Relaxed structures: Fm-3m SrO(100) on I41/a AgTcO4(001)

2 cells of SrO(100) on 1 of AgTcO4(001), with [010] along [100]; the film is strained by +1.5% and +1.5% in the plane and −0.5% along its normal. The learned potential PET-MAD placed the film on the substrate, for up to three pairs of terminations. DFT then relaxed up to 6 Å on each side of the interface, with the rest of the substrate held and the rest of the film rigid, and the same atoms of each slab alone.

The interface (8 Ag, 46 O, 14 Sr and 8 Tc atoms), relaxed in r2SCAN+rVV10:
76
Lattice="5.2266 0 0 0 5.2266 0 0 0 53.76" pbc="T T F"
O 3.758 0.839 7.101
O 1.46 4.388 7.1
Tc 2.61 5.226 8.049
Ag 5.222 2.612 8.183
O 1.785 1.201 8.995
O 3.436 4.027 8.999
O 4.447 1.225 10.088
O 0.774 4.006 10.082
Tc 5.226 0.001 11.028
Ag 2.609 2.612 10.965
O 1.219 0.755 11.986
O 4.009 4.471 11.988
O 4 1.883 12.974
O 1.227 3.343 12.974
Ag 2.613 0 13.94
Tc 0 2.613 13.94
O 0.73 1.387 14.906
O 4.497 3.84 14.906
O 3.343 1.387 15.835
O 1.883 3.84 15.835
Ag 0 0 16.801
Tc 2.613 2.613 16.801
O 1.387 1.883 17.767
O 3.84 3.343 17.767
O 3.84 0.73 18.697
O 1.387 4.497 18.697
Tc 2.613 0 19.663
Ag 0 2.613 19.663
O 1.883 1.227 20.629
O 3.343 4 20.629
O 4.497 1.227 21.558
O 0.73 4 21.558
Tc 0 0 22.524
Ag 2.613 2.613 22.524
O 1.227 0.73 23.49
O 4 4.497 23.49
O 4.032 1.853 24.476
O 1.2 3.372 24.473
Ag 2.617 0.002 25.402
Tc 0.004 2.613 25.457
O 0.813 1.425 26.42
O 4.425 3.803 26.42
O 3.474 1.339 27.317
O 1.769 3.894 27.312
Tc 2.624 2.621 28.121
Ag 0.007 0.014 28.783
O 1.524 1.841 29.218
O 3.725 3.406 29.214
O 0.008 0.015 31.172
Sr 2.622 0.015 31.247
Sr 0.009 2.628 31.26
O 2.623 2.63 31.56
Sr 0.009 0.016 33.815
O 2.623 0.016 33.808
O 0.01 2.629 33.837
Sr 2.623 2.629 33.883
O 0.01 0.016 36.393
Sr 2.623 0.016 36.393
Sr 0.01 2.629 36.393
O 2.623 2.629 36.393
Sr 0.01 0.016 38.953
O 2.623 0.016 38.953
O 0.01 2.629 38.953
Sr 2.623 2.629 38.953
O 0.01 0.016 41.514
Sr 2.623 0.016 41.514
Sr 0.01 2.629 41.514
O 2.623 2.629 41.514
Sr 0.011 0.017 44.075
O 2.619 0.013 44.077
O 0.006 2.627 44.077
Sr 2.624 2.63 44.075
O 0.008 0.007 46.539
O 2.621 2.62 46.539
Sr 2.621 0.014 46.6
Sr 0.008 2.627 46.6

The strained slab of Fm-3m SrO(100) alone (14 O and 14 Sr atoms), relaxed in r2SCAN+rVV10:
28
Lattice="5.2266 0 0 0 5.2266 0 0 0 28.8" pbc="T T F"
O 0.012 0.016 6.819
Sr 2.625 0.02 6.765
Sr 0.012 2.633 6.765
O 2.625 2.629 6.819
Sr 0.012 0.02 9.288
O 2.625 0.019 9.263
O 0.012 2.632 9.263
Sr 2.625 2.633 9.288
O 0.013 0.02 11.84
Sr 2.626 0.02 11.84
Sr 0.013 2.634 11.84
O 2.626 2.634 11.84
Sr 0.013 0.02 14.4
O 2.626 0.02 14.4
O 0.013 2.634 14.4
Sr 2.626 2.634 14.4
O 0.013 0.02 16.961
Sr 2.626 0.02 16.961
Sr 0.013 2.634 16.961
O 2.626 2.634 16.961
Sr 0.014 0.022 19.522
O 2.623 0.018 19.524
O 0.009 2.631 19.524
Sr 2.627 2.635 19.522
O 0.011 0.011 21.986
Sr 2.624 0.018 22.047
Sr 0.011 2.632 22.047
O 2.624 2.624 21.986
